Relaxed structures from a DFT study of these cases:
- the reaction Sc* + pyridine(g) → Sc(py)* (py = pyridine) at a top Sc atom (originally bonded to 5 F) on ScF3(100) at its fivefold site
- the reaction Sc(py)* + 3 F* → Sc vacancy + ScF3(py)(g) (py = pyridine) at a top Sc atom (originally bonded to 5 F) on ScF3(100) at its fivefold site
- the reaction Sc* + 3 F* → Sc vacancy + ScF3(g) at a top Sc atom (originally bonded to 5 F) on ScF3(100) at its fivefold site
- the reaction Sc* + 3 F* + pyridine(g) → Sc vacancy + ScF3(py)(g) (py = pyridine) at a top Sc atom (originally bonded to 5 F) on ScF3(100) at its fivefold site
- the etch reaction ScF3(s) + pyridine(g) → ScF3(py)(g) (py = pyridine) of bulk ScF3 (Pm-3m)
- a top Sc atom (originally bonded to 5 F) carrying 1 py (py = pyridine) on ScF3(100) at its fivefold site

They can include metastable forms and reference structures, such as a clean host or a free molecule. Learned potentials proposed many of the starting structures, and made any amorphous part.

A slab (C5F90H5NSc30), relaxed in r2SCAN+rVV10 with the first 35 atoms held:
131
Lattice="12.7155 0 0 0 12.7155 0 0 0 32.5" pbc="T T F"
F 8.837 1.39 6.002
F 1.21 3.934 6.002
F 6.298 6.477 6
F 11.379 9.02 6.001
F 3.749 11.561 6.002
Sc 8.912 1.263 7.825
Sc 1.282 3.806 7.824
Sc 6.368 6.349 7.822
Sc 11.455 8.892 7.823
Sc 3.825 11.435 7.824
F 10.866 0.598 7.906
F 0.639 1.844 7.917
F 3.237 3.141 7.907
F 5.725 4.387 7.915
F 8.323 5.684 7.906
F 10.812 6.931 7.918
F 0.694 8.227 7.903
F 3.183 9.474 7.919
F 5.78 10.771 7.904
F 8.268 12.017 7.918
F 4.487 0.663 8.087
F 6.963 1.904 8.101
F 9.573 3.205 8.089
F 12.049 4.447 8.099
F 1.943 5.748 8.091
F 4.419 6.989 8.096
F 7.029 8.292 8.088
F 9.506 9.533 8.1
F 12.117 10.835 8.087
F 1.877 12.076 8.102
Sc 0.005 0.001 8.293
Sc 5.091 2.544 8.293
Sc 10.177 5.087 8.293
Sc 2.548 7.63 8.292
Sc 7.634 10.173 8.293
F 8.965 1.168 9.994
F 1.329 3.702 9.974
F 6.429 6.218 9.968
F 11.532 8.797 9.967
F 3.899 11.316 9.974
F 12.652 0.124 10.209
F 5.029 2.691 10.208
F 10.095 5.206 10.209
F 2.464 7.768 10.209
F 7.546 10.311 10.206
Sc 1.275 3.806 11.926
Sc 6.362 6.349 11.918
Sc 11.45 8.891 11.918
Sc 3.824 11.436 11.924
F 4.409 0.652 11.989
Sc 8.908 1.259 11.974
F 6.967 1.856 12.027
F 9.498 3.202 12.039
F 12.061 4.392 12.014
F 1.855 5.741 12.016
F 4.427 6.933 11.977
F 6.949 8.277 11.954
F 9.519 9.479 11.984
F 12.042 10.818 12.032
F 1.895 12.019 11.97
F 10.87 6.976 12.138
F 10.839 0.672 12.201
F 0.701 1.888 12.2
F 3.191 3.233 12.164
F 5.779 4.438 12.227
F 8.276 5.77 12.219
F 0.652 8.313 12.222
F 3.239 9.52 12.209
F 5.734 10.847 12.227
F 8.32 12.044 12.195
Sc 5.088 2.537 12.267
Sc 10.176 5.081 12.269
Sc 2.549 7.622 12.269
Sc 7.633 10.156 12.265
Sc 0.013 12.705 12.27
F 8.851 1.355 13.991
F 1.228 3.918 14.004
F 6.275 6.548 13.982
F 11.336 8.971 13.989
F 3.727 11.601 13.996
F 5.015 2.446 14.225
F 10.288 5.098 14.229
F 2.629 7.506 14.226
F 7.661 9.957 14.219
F 0.148 12.571 14.225
Sc 1.269 3.814 15.92
Sc 6.352 6.373 15.888
Sc 11.439 8.886 15.9
Sc 3.808 11.455 15.907
F 10.809 0.59 15.987
Sc 8.906 1.25 15.987
F 8.288 12.052 15.979
F 0.671 1.929 16.146
F 7.004 1.895 16.098
F 9.541 3.158 16.089
F 5.737 4.497 16.09
F 8.224 5.742 16.095
F 0.602 8.256 16.073
F 3.204 9.569 16.107
F 5.671 10.801 16.139
F 3.127 3.186 16.239
F 4.428 0.581 16.323
F 12.139 4.422 16.33
F 1.902 5.665 16.274
F 4.5 6.963 16.306
F 10.849 7.024 16.259
F 9.587 9.489 16.283
Sc 7.63 10.165 16.349
F 12.078 10.724 16.285
F 1.962 12.034 16.349
Sc 5.097 2.539 16.354
Sc 10.17 5.067 16.359
Sc 2.547 7.625 16.363
F 6.974 8.201 16.352
Sc -0.001 12.699 16.353
F 12.538 0.074 18.186
N 8.928 1.215 18.235
F 5.241 2.671 18.188
F 9.974 5.019 18.193
F 2.452 7.753 18.191
F 7.664 10.367 18.181
H 7.999 3.058 18.339
H 9.858 12.087 18.32
C 9.456 0.184 18.911
C 8.416 2.248 18.922
C 9.493 0.15 20.292
C 8.415 2.287 20.302
H 7.991 3.141 20.811
H 9.93 12.013 20.793
C 8.963 1.219 20.999
H 8.979 1.222 22.082

A slab (C5F90H5NSc30), relaxed in r2SCAN+rVV10 with the first 35 atoms held:
131
Lattice="12.7155 0 0 0 12.7155 0 0 0 32.5" pbc="T T F"
F 8.837 1.39 6.002
F 1.21 3.934 6.002
F 6.298 6.477 6
F 11.379 9.02 6.001
F 3.749 11.561 6.002
Sc 8.912 1.263 7.825
Sc 1.282 3.806 7.824
Sc 6.368 6.349 7.822
Sc 11.455 8.892 7.823
Sc 3.825 11.435 7.824
F 10.866 0.598 7.906
F 0.639 1.844 7.917
F 3.237 3.141 7.907
F 5.725 4.387 7.915
F 8.323 5.684 7.906
F 10.812 6.931 7.918
F 0.694 8.227 7.903
F 3.183 9.474 7.919
F 5.78 10.771 7.904
F 8.268 12.017 7.918
F 4.487 0.663 8.087
F 6.963 1.904 8.101
F 9.573 3.205 8.089
F 12.049 4.447 8.099
F 1.943 5.748 8.091
F 4.419 6.989 8.096
F 7.029 8.292 8.088
F 9.506 9.533 8.1
F 12.117 10.835 8.087
F 1.877 12.076 8.102
Sc 0.005 0.001 8.293
Sc 5.091 2.544 8.293
Sc 10.177 5.087 8.293
Sc 2.548 7.63 8.292
Sc 7.634 10.173 8.293
F 8.956 1.161 10.002
F 1.372 3.694 9.974
F 6.419 6.235 9.978
F 11.527 8.786 9.984
F 3.885 11.315 9.976
F 12.653 0.107 10.212
F 5.002 2.691 10.204
F 10.088 5.264 10.193
F 2.436 7.769 10.206
F 7.579 10.317 10.207
F 12.086 4.502 11.832
Sc 1.261 3.816 11.924
F 4.456 7.037 11.9
Sc 11.468 8.887 11.937
Sc 3.833 11.437 11.929
F 4.494 0.625 11.97
Sc 8.903 1.264 11.98
F 6.991 1.94 12.037
F 9.59 3.175 11.99
F 1.952 5.709 12.047
Sc 6.362 6.353 11.951
F 7.072 8.247 11.973
F 9.577 9.582 12.022
F 1.929 12.115 12.01
F 8.253 5.645 12.133
F 12.145 10.785 12.063
F 10.803 0.579 12.201
F 0.596 1.927 12.189
F 3.141 3.145 12.213
F 5.686 4.46 12.215
Sc 10.18 5.079 12.213
F 10.765 7.008 12.207
F 0.636 8.21 12.22
F 3.149 9.557 12.214
F 5.717 10.756 12.202
F 8.234 12.087 12.231
Sc 5.075 2.544 12.254
Sc 2.571 7.621 12.265
Sc 7.649 10.156 12.265
Sc 0.012 12.712 12.272
F 8.889 1.453 14.013
F 1.049 3.963 14.009
F 6.153 6.563 13.978
F 11.434 8.935 14.019
F 3.796 11.598 14.005
F 10.65 4.858 14.144
F 5.006 2.412 14.206
F 2.703 7.508 14.225
F 7.702 9.993 14.217
F 0.124 12.643 14.235
F 8.466 5.895 14.81
Sc 1.13 3.896 15.928
Sc 6.696 6.283 15.862
Sc 11.568 8.877 15.926
Sc 3.867 11.464 15.917
Sc 8.881 1.281 16.003
F 5.929 4.438 15.977
Sc 9.938 5.189 16.001
F 8.345 12.071 15.954
F 10.809 0.666 16.066
F 6.96 1.861 16.127
F 3.042 3.248 16.127
F 3.29 9.567 16.13
F 0.609 1.998 16.22
F 9.445 3.261 16.192
F 0.712 8.226 16.152
F 12.157 10.739 16.247
F 5.741 10.817 16.159
F 4.433 0.609 16.335
Sc 5.038 2.598 16.302
F 1.89 5.692 16.273
F 4.737 6.899 16.288
F 10.811 7.015 16.27
F 7.196 8.17 16.286
F 9.711 9.525 16.284
Sc 7.721 10.158 16.333
F 1.995 12.063 16.304
Sc 0.024 0.016 16.353
F 11.97 4.514 16.431
Sc 2.776 7.572 16.351
F 8.296 5.634 17.157
F 5.115 2.787 18.139
F 12.578 0.025 18.193
F 2.665 7.68 18.18
F 7.753 10.373 18.167
N 8.837 1.183 18.257
H 10.039 12.218 18.306
H 7.604 2.84 18.399
C 9.467 0.195 18.909
C 8.113 2.068 18.961
C 9.402 0.06 20.283
C 7.996 1.995 20.336
H 9.928 11.961 20.763
H 7.388 2.722 20.857
C 8.653 0.973 21.009
H 8.578 0.888 22.086

A molecule (C5F3H5NSc), relaxed in r2SCAN+rVV10:
15
C5F3H5NSc
Sc 0.442 -2.372 1.321
F 1.438 -3.357 0.097
F -1.312 -2.952 1.568
F 1.355 -1.576 2.748
N 0.073 -0.435 0.234
C 0.665 0.691 0.659
C 0.475 1.905 0.022
C -0.356 1.955 -1.089
C -0.97 0.79 -1.526
C -0.731 -0.386 -0.837
H 1.295 0.589 1.535
H 0.969 2.791 0.396
H -0.524 2.891 -1.607
H -1.627 0.786 -2.386
H -1.192 -1.32 -1.135
